Relaxed structures: I-4 Ni3P(100) on Pnma ThS2(100)

1 cell of Ni3P(100) on 1 of ThS2(100), with [001] along [010]; the film is strained by −0.7% and −2.5% in the plane and +2.4% along its normal. The learned potential PET-MAD placed the film on the substrate, for up to three pairs of terminations. DFT then relaxed up to 6 Å on each side of the interface, with the rest of the substrate held and the rest of the film rigid, and the same atoms of each slab alone.

The interface (36 Ni, 12 P, 28 S and 14 Th atoms), relaxed in r2SCAN+rVV10:
90
Lattice="4.2853 0 0 0 8.6242 0 0 0 51.84" pbc="T T F"
S 1.071 6.883 6.606
S 3.212 4.222 7.131
Th 3.212 7.221 8.203
Th 1.069 3.412 8.538
S 1.073 0.678 8.797
S 1.069 5.776 9.978
S 3.212 2.836 10.484
S 3.215 8.03 11.038
Th 1.072 1.033 11.863
Th 3.214 5.377 12.031
S 1.071 3.708 12.727
S 1.071 7.197 13.534
S 3.214 1.428 13.953
S 3.214 4.916 14.759
Th 1.071 3.29 15.555
Th 3.214 7.602 15.567
S 1.071 0.604 16.362
S 1.071 5.74 17.169
S 3.214 2.884 17.587
S 3.214 8.02 18.394
Th 1.071 1.022 19.19
Th 3.214 5.334 19.201
S 1.071 3.708 19.997
S 1.071 7.197 20.803
S 3.214 1.428 21.222
S 3.214 4.916 22.029
Th 1.071 3.29 22.824
Th 3.214 7.602 22.836
S 1.071 0.604 23.631
S 1.071 5.74 24.438
S 3.214 2.884 24.857
S 3.214 8.02 25.663
Th 1.076 1.031 26.422
Th 3.216 5.334 26.509
S 1.075 3.706 27.279
S 1.087 7.175 28.002
S 3.243 1.467 28.483
S 3.204 4.926 29.394
Th 3.25 7.638 29.977
Th 1.056 3.134 30.095
S 1.134 0.392 31.07
S 3.212 2.764 31.831
Ni 0.982 5.814 32.531
P 3.13 6.448 32.559
Ni 4.209 1.045 32.804
Ni 2.035 8.281 33.055
Ni 3.209 4.408 33.276
Ni 2.015 2.24 33.643
P 1.067 4.239 34.035
Ni 4.189 7.486 34.177
P 3.193 0.734 34.72
Ni 2.1 6.109 34.705
Ni 4.182 2.73 35.087
Ni 1.108 0.608 35.423
Ni 4.173 5.272 35.617
Ni 2.087 3.715 35.925
P 0.898 7.092 36.237
Ni 3.024 7.805 36.383
Ni 3.058 1.542 36.942
P 0.907 2.234 37.047
Ni 2.083 5.596 37.366
Ni 4.139 4.016 37.667
Ni 1.088 0.108 37.837
Ni 4.166 6.576 38.173
Ni 2.06 3.181 38.635
P 3.201 8.564 38.578
Ni 4.203 1.829 39.179
P 1.058 5.07 39.236
Ni 2.024 7.058 39.64
Ni 3.233 4.909 39.967
Ni 1.995 0.99 40.155
Ni 4.228 8.056 40.439
P 3.046 2.762 40.778
Ni 0.909 3.461 40.88
Ni 0.887 5.835 41.427
P 3.039 6.563 41.561
Ni 4.208 1.279 41.941
Ni 2.045 8.382 42.198
Ni 3.198 4.415 42.328
Ni 2.021 2.251 42.755
P 1.025 4.257 43.036
Ni 4.236 7.548 43.065
Ni 2.063 6.183 43.611
P 3.211 0.851 43.92
Ni 4.185 2.794 44.134
Ni 1.083 0.561 44.52
Ni 4.192 5.338 44.569
Ni 2.159 3.929 44.742
Ni 3.104 7.751 45.219
P 0.963 7.115 45.282

The strained slab of I-4 Ni3P(100) alone (36 Ni and 12 P atoms), relaxed in r2SCAN+rVV10:
48
Lattice="4.2853 0 0 0 8.6242 0 0 0 25.92" pbc="T T F"
Ni 0.997 5.916 6.631
P 3.132 6.55 6.569
Ni 0.037 1.127 7.117
Ni 2.079 8.329 7.282
Ni 3.258 4.497 7.35
Ni 2.065 2.233 7.738
P 1.107 4.196 7.933
Ni 4.237 7.473 8.233
P 3.205 0.762 8.829
Ni 2.113 6.123 8.79
Ni 4.205 2.77 9.103
Ni 1.099 0.614 9.53
Ni 4.215 5.268 9.642
Ni 2.104 3.743 9.916
P 0.927 7.088 10.314
Ni 3.063 7.819 10.434
Ni 3.096 1.575 10.998
P 0.946 2.273 11.089
Ni 2.122 5.596 11.422
Ni 4.172 4.044 11.709
Ni 1.128 0.133 11.915
Ni 4.2 6.596 12.229
P 3.235 8.585 12.634
Ni 2.094 3.202 12.691
Ni 4.236 1.849 13.235
P 1.092 5.091 13.292
Ni 2.057 7.079 13.696
Ni 3.266 4.93 14.023
Ni 2.029 1.011 14.211
Ni 4.261 8.076 14.495
P 3.08 2.783 14.834
Ni 0.942 3.482 14.936
Ni 0.92 5.856 15.483
P 3.072 6.583 15.617
Ni 4.241 1.3 15.998
Ni 2.078 8.403 16.254
Ni 3.232 4.436 16.384
Ni 2.054 2.272 16.811
P 1.059 4.277 17.092
Ni 4.269 7.569 17.121
Ni 2.097 6.204 17.667
P 3.244 0.872 17.976
Ni 4.218 2.814 18.19
Ni 1.117 0.582 18.576
Ni 4.225 5.359 18.625
Ni 2.193 3.95 18.798
P 0.996 7.136 19.338
Ni 3.137 7.772 19.275

The interface (36 Ni, 12 P, 28 S and 14 Th atoms), relaxed in r2SCAN+rVV10:
90
Lattice="4.2853 0 0 0 8.6242 0 0 0 51.84" pbc="T T F"
S 1.071 6.883 6.711
S 3.212 4.222 7.236
Th 3.212 7.221 8.308
Th 1.069 3.412 8.643
S 1.073 0.678 8.902
S 1.069 5.776 10.083
S 3.212 2.836 10.589
S 3.215 8.03 11.143
Th 1.072 1.033 11.968
Th 3.214 5.377 12.136
S 1.071 3.708 12.832
S 1.071 7.197 13.639
S 3.214 1.428 14.058
S 3.214 4.916 14.864
Th 1.071 3.29 15.66
Th 3.214 7.602 15.671
S 1.071 0.604 16.467
S 1.071 5.74 17.274
S 3.214 2.884 17.692
S 3.214 8.02 18.499
Th 1.071 1.022 19.294
Th 3.214 5.334 19.306
S 1.071 3.708 20.102
S 1.071 7.197 20.908
S 3.214 1.428 21.327
S 3.214 4.916 22.134
Th 1.071 3.29 22.929
Th 3.214 7.602 22.941
S 1.071 0.604 23.736
S 1.071 5.74 24.543
S 3.214 2.884 24.962
S 3.214 8.02 25.768
Th 1.071 1.027 26.523
Th 3.203 5.341 26.596
S 1.058 3.715 27.402
S 1.087 7.126 28.087
S 3.216 1.411 28.565
S 3.171 4.892 29.629
Th 3.243 7.593 30.066
Th 1.004 3.038 30.207
S 1.079 0.208 31.23
S 3.124 2.613 31.827
Ni 3.13 4.872 31.964
Ni 1.873 7.065 32.5
P 0.98 5.02 32.706
Ni 0.14 1.392 32.969
Ni 1.981 3.206 33.516
P 3.22 8.302 33.654
Ni 4.076 6.356 33.944
Ni 4.11 3.872 34.462
Ni 1.096 8.477 34.459
Ni 1.997 5.456 34.709
Ni 3.063 1.367 35.14
P 0.927 2.074 35.07
Ni 3.059 7.614 35.85
P 0.895 6.888 35.964
Ni 2.077 3.581 36.202
Ni 4.131 5.107 36.528
Ni 1.127 0.465 36.772
Ni 4.161 2.592 37.013
P 3.234 0.597 37.45
Ni 2.068 5.952 37.524
P 1.076 4.079 38.11
Ni 4.22 7.32 38.052
Ni 2.041 2.09 38.513
Ni 3.25 4.239 38.84
Ni 2.014 8.157 39.029
Ni 4.241 1.116 39.322
P 3.062 6.362 39.635
Ni 0.92 5.662 39.739
Ni 0.888 3.297 40.313
P 3.042 2.592 40.455
Ni 4.231 7.862 40.765
Ni 2.018 0.783 41.077
Ni 3.225 4.735 41.223
Ni 2.054 6.92 41.565
P 1.072 4.87 41.919
Ni 4.235 1.601 41.984
Ni 2.042 2.95 42.504
P 3.205 8.399 42.678
Ni 4.25 6.412 42.928
Ni 4.148 3.734 43.447
Ni 1.066 8.575 43.566
Ni 2.137 5.478 43.725
Ni 3.105 1.386 44.201
P 0.917 2.027 44.29
Ni 3.144 7.56 44.754
Ni 2.093 3.602 44.988
P 1.071 6.903 45.045
Ni 4.145 5.219 45.184

The strained slab of I-4 Ni3P(100) alone (36 Ni and 12 P atoms), relaxed in r2SCAN+rVV10:
48
Lattice="4.2853 0 0 0 8.6242 0 0 0 25.92" pbc="T T F"
Ni 3.33 4.681 6.56
P 1.143 4.802 6.921
Ni 2.15 6.825 6.898
Ni 4.136 1.847 7.267
P 3.331 8.477 7.532
Ni 2.068 3.026 7.751
Ni 4.27 6.435 8.033
Ni 1.171 8.574 8.361
Ni 4.186 3.867 8.675
Ni 2.124 5.409 8.92
P 0.91 2.029 9.239
Ni 3.036 1.307 9.376
Ni 3.104 7.584 9.908
P 0.956 6.914 9.985
Ni 2.099 3.542 10.365
Ni 4.165 5.147 10.661
Ni 1.101 0.391 10.812
Ni 4.179 2.562 11.165
P 3.212 0.557 11.554
Ni 2.069 5.962 11.621
P 1.071 4.07 12.216
Ni 4.216 7.311 12.158
Ni 2.037 2.081 12.62
Ni 3.246 4.231 12.947
Ni 2.01 8.148 13.135
Ni 4.237 1.107 13.428
P 3.057 6.353 13.741
Ni 0.916 5.653 13.845
Ni 0.883 3.288 14.419
P 3.037 2.583 14.561
Ni 4.226 7.853 14.871
Ni 2.013 0.774 15.183
Ni 3.221 4.726 15.329
Ni 2.05 6.911 15.671
P 1.068 4.861 16.025
Ni 4.23 1.592 16.09
Ni 2.037 2.942 16.61
P 3.201 8.39 16.785
Ni 4.246 6.403 17.035
Ni 4.144 3.725 17.553
Ni 1.061 8.566 17.672
Ni 2.132 5.469 17.832
Ni 3.101 1.377 18.307
P 0.913 2.018 18.396
Ni 3.14 7.551 18.86
Ni 2.089 3.593 19.094
P 1.067 6.894 19.151
Ni 4.141 5.21 19.291

The interface (36 Ni, 12 P, 28 S and 14 Th atoms), relaxed in r2SCAN+rVV10:
90
Lattice="4.2853 0 0 0 8.6242 0 0 0 53.76" pbc="T T F"
S 1.071 6.883 7.458
S 3.212 4.222 7.982
Th 3.212 7.221 9.055
Th 1.069 3.412 9.39
S 1.073 0.678 9.649
S 1.069 5.776 10.83
S 3.212 2.836 11.335
S 3.215 8.03 11.889
Th 1.072 1.033 12.714
Th 3.214 5.377 12.883
S 1.071 3.708 13.579
S 1.071 7.197 14.386
S 3.214 1.428 14.804
S 3.214 4.916 15.611
Th 1.071 3.29 16.406
Th 3.214 7.602 16.418
S 1.071 0.604 17.213
S 1.071 5.74 18.02
S 3.214 2.884 18.439
S 3.214 8.02 19.246
Th 1.071 1.022 20.041
Th 3.214 5.334 20.053
S 1.071 3.708 20.848
S 1.071 7.197 21.655
S 3.214 1.428 22.073
S 3.214 4.916 22.88
Th 1.071 3.29 23.676
Th 3.214 7.602 23.687
S 1.071 0.604 24.483
S 1.071 5.74 25.289
S 3.214 2.884 25.708
S 3.214 8.02 26.515
Th 1.068 1.003 27.275
Th 3.219 5.345 27.349
S 1.077 3.688 28.095
S 1.033 7.176 28.894
S 3.202 1.407 29.384
S 3.247 4.924 30.192
Th 1.156 3.074 30.853
Th 3.15 7.574 30.927
S 1.067 0.435 31.98
S 3.319 3.158 32.628
Ni 0.181 7.577 33.33
Ni 2.474 0.879 33.6
Ni 3.527 5.186 33.839
P 1.423 5.886 33.761
Ni 3.522 2.802 34.74
P 1.319 2.153 34.911
Ni 2.498 7.421 34.926
Ni 0.29 0.317 35.334
Ni 1.495 4.289 35.371
Ni 0.311 6.416 35.73
P 3.623 4.466 36.179
Ni 2.524 1.113 36.351
Ni 0.373 2.601 36.905
P 1.493 7.863 36.873
Ni 2.427 5.894 37.271
Ni 3.68 8.004 37.621
Ni 2.446 3.376 37.793
Ni 0.347 4.943 38.089
P 3.46 1.545 38.412
Ni 1.311 0.846 38.517
Ni 1.318 7.12 39.123
P 3.462 6.42 39.227
Ni 0.352 3.04 39.539
Ni 2.411 4.628 39.836
Ni 3.648 8.542 40.022
Ni 2.438 2.068 40.347
P 1.473 0.079 40.752
Ni 0.332 5.463 40.809
Ni 2.47 6.8 41.343
P 3.613 3.595 41.405
Ni 0.305 1.586 41.783
Ni 1.498 3.76 42.135
Ni 0.277 7.609 42.285
Ni 2.506 0.609 42.575
P 1.352 5.855 42.983
Ni 3.492 5.178 43.073
Ni 3.442 2.825 43.566
P 1.313 2.128 43.699
Ni 2.519 7.39 44.028
Ni 0.31 0.295 44.248
Ni 1.557 4.183 44.589
Ni 0.386 6.364 44.911
Ni 2.462 1.137 45.19
P 3.73 4.295 45.404
Ni 0.249 2.298 45.684
Ni 2.543 5.961 46.011
P 1.522 7.986 46.037
Ni 3.703 8.113 46.341

The strained slab of I-4 Ni3P(100) alone (36 Ni and 12 P atoms), relaxed in r2SCAN+rVV10:
48
Lattice="4.2853 0 0 0 8.6242 0 0 0 25.92" pbc="T T F"
Ni 0.283 7.59 6.599
Ni 2.471 0.533 6.811
P 1.441 5.871 6.757
Ni 3.52 5.226 7.037
P 1.307 2.121 7.482
Ni 3.499 2.759 7.593
Ni 2.529 7.288 8.075
Ni 1.453 4.187 8.224
Ni 0.263 0.402 8.345
Ni 0.36 6.352 8.857
P 3.59 4.371 9.111
Ni 2.433 1.196 9.281
Ni 0.335 2.537 9.798
P 1.463 7.905 9.88
Ni 2.437 5.859 10.234
Ni 3.62 8.038 10.575
Ni 2.402 3.367 10.723
Ni 0.324 4.909 11.036
P 3.435 1.564 11.352
Ni 1.284 0.855 11.483
Ni 1.31 7.112 12.071
P 3.453 6.412 12.174
Ni 0.344 3.032 12.486
Ni 2.402 4.62 12.783
Ni 3.639 8.534 12.97
Ni 2.429 2.06 13.295
P 1.464 0.071 13.7
Ni 0.323 5.455 13.756
Ni 2.461 6.792 14.29
P 3.604 3.587 14.352
Ni 0.296 1.578 14.731
Ni 1.489 3.752 15.082
Ni 0.268 7.601 15.232
Ni 2.497 0.601 15.523
P 1.343 5.847 15.93
Ni 3.483 5.17 16.02
Ni 3.433 2.817 16.514
P 1.304 2.12 16.647
Ni 2.51 7.382 16.976
Ni 0.302 0.287 17.195
Ni 1.548 4.175 17.536
Ni 0.377 6.356 17.858
Ni 2.453 1.129 18.137
P 3.721 4.287 18.351
Ni 0.24 2.29 18.631
Ni 2.535 5.953 18.958
P 1.514 7.978 18.984
Ni 3.694 8.105 19.288
